Relaxed structures: Zn0.1875Cd0.8125Se/Hg0.5625Zn0.125Cd0.25Mg0.0625S0.4375Se0.5625 on Zn0.25Cd0.75Se(001)

Each layer is strained to the substrate's lattice, and an alloy is one quasirandom cell.

Bulk Hg0.5625Zn0.125Cd0.25Mg0.0625S0.4375Se0.5625, strained in its (001) plane (4 Cd, 9 Hg, 1 Mg, 7 S, 9 Se and 2 Zn atoms), relaxed in r2SCAN+rVV10:
32
Lattice="8.4825 0 0 0 8.4825 0 0 0 11.7665" pbc="T T T"
Cd 4.141 4.159 0.737
Hg 0.04 0.103 0.849
Hg 4.204 0.091 0.816
Hg 0.098 4.139 0.772
S 6.361 0.06 2.232
Se 6.337 4.196 2.191
S 2.124 0.152 2.345
S 2.147 4.067 2.304
Zn 2.176 2.126 3.648
Hg 2.106 6.326 3.598
Hg 6.415 6.416 3.619
Cd 6.311 2.083 3.758
S 4.092 2.102 5.013
Se 0.131 2.239 5.073
Se 0.018 6.27 5.248
Se 4.247 6.387 5.153
Cd 4.235 4.146 6.53
Hg 0.021 0.085 6.628
Cd 4.156 0.104 6.59
Zn 0.012 4.193 6.567
Se 6.469 4.101 7.983
Se 2.02 4.206 7.978
S 2.126 0.049 8.086
Se 6.313 0.09 8.124
Hg 6.373 6.287 9.505
Hg 2.099 6.399 9.459
Hg 2.129 2.098 9.615
Mg 6.39 2.136 9.667
S 4.299 2.13 10.985
S 8.453 2.096 10.998
Se 0.023 6.381 11.114
Se 4.207 6.372 11.079

A superlattice of the two layers (26 Cd, 14 Hg, 1 Mg, 11 S, 37 Se and 7 Zn atoms), relaxed in r2SCAN:
96
Lattice="8.4825 0 0 0 8.4825 0 0 0 35.8596" pbc="T T T"
Cd 4.196 4.149 0.737
Cd 0.018 4.199 0.704
Zn 0.04 0.038 0.755
Cd 4.192 0.075 0.779
Se 6.485 0.035 2.147
Se 1.988 0.012 2.243
Se 6.366 4.212 2.241
Se 2.092 4.229 2.314
Cd 6.434 6.391 3.737
Cd 6.444 2.094 3.809
Cd 2.044 6.382 3.823
Cd 2.031 2.101 3.852
Se 4.261 6.369 5.238
Se 4.249 2.114 5.264
Se 8.464 2.12 5.51
Se 8.454 6.361 5.469
Cd 4.243 4.25 6.805
Zn 8.471 4.251 6.806
Cd 4.242 8.474 6.806
Zn 8.473 8.471 6.796
Se 1.998 0 8.204
Se 6.476 0.001 8.213
Se 1.994 4.242 8.228
Se 6.48 4.24 8.238
Cd 2.038 2.107 9.795
Cd 6.435 2.106 9.797
Cd 2.038 6.376 9.788
Cd 6.437 6.375 9.788
Se 4.24 6.356 11.238
Se 4.239 2.129 11.258
Se 8.475 2.016 11.472
Se 8.476 6.468 11.457
Cd 4.249 4.253 12.825
Cd 4.26 8.474 12.811
Cd 8.471 4.249 12.899
Zn 8.47 8.476 12.878
Se 2.03 8.465 14.248
Se 6.458 8.455 14.303
Se 2.143 4.265 14.404
Se 6.335 4.273 14.438
Cd 2.12 2.07 15.852
Cd 6.364 2.081 15.897
Cd 2.104 6.422 15.921
Cd 6.375 6.407 16.002
Se 0.021 2.086 17.431
Se 4.222 2.086 17.434
Se 0.034 6.399 17.547
Se 4.205 6.418 17.513
Hg 0.111 4.192 19.037
Cd 4.144 4.225 18.971
Hg 4.185 0.048 19.147
Hg 0.059 0.059 19.145
Se 6.338 4.211 20.434
S 6.37 0.037 20.511
S 2.162 4.087 20.573
S 2.115 0.13 20.67
Zn 2.181 2.139 21.922
Hg 2.108 6.308 21.925
Hg 6.418 6.399 21.913
Cd 6.321 2.091 21.996
S 4.108 2.107 23.276
Se 0.129 2.245 23.34
Se 0.01 6.267 23.55
Se 4.26 6.387 23.455
Cd 4.252 4.137 24.811
Hg 0.021 0.099 24.908
Cd 4.169 0.12 24.87
Zn 0.01 4.183 24.853
Se 2.026 4.207 26.243
Se 6.476 4.086 26.272
S 2.132 0.049 26.363
Se 6.318 0.094 26.418
Hg 2.103 6.393 27.732
Hg 6.381 6.279 27.782
Hg 2.127 2.108 27.88
Mg 6.388 2.134 27.961
S 8.454 2.111 29.271
S 4.297 2.165 29.253
Se 4.212 6.336 29.351
Se 0.03 6.371 29.393
Hg 4.211 0.089 30.784
Hg 0.1 4.138 30.831
Cd 4.143 4.152 30.834
Hg 0.043 0.108 30.874
S 6.344 0.077 32.219
S 2.155 0.164 32.325
Se 6.352 4.188 32.281
S 2.132 4.056 32.395
Hg 2.116 6.369 33.6
Hg 6.4 6.454 33.632
Zn 2.178 2.079 33.708
Cd 6.309 2.048 33.815
Se 0.133 1.985 35.125
S 4.092 2.097 35.085
Se 4.242 6.367 35.18
Se 0.025 6.489 35.236
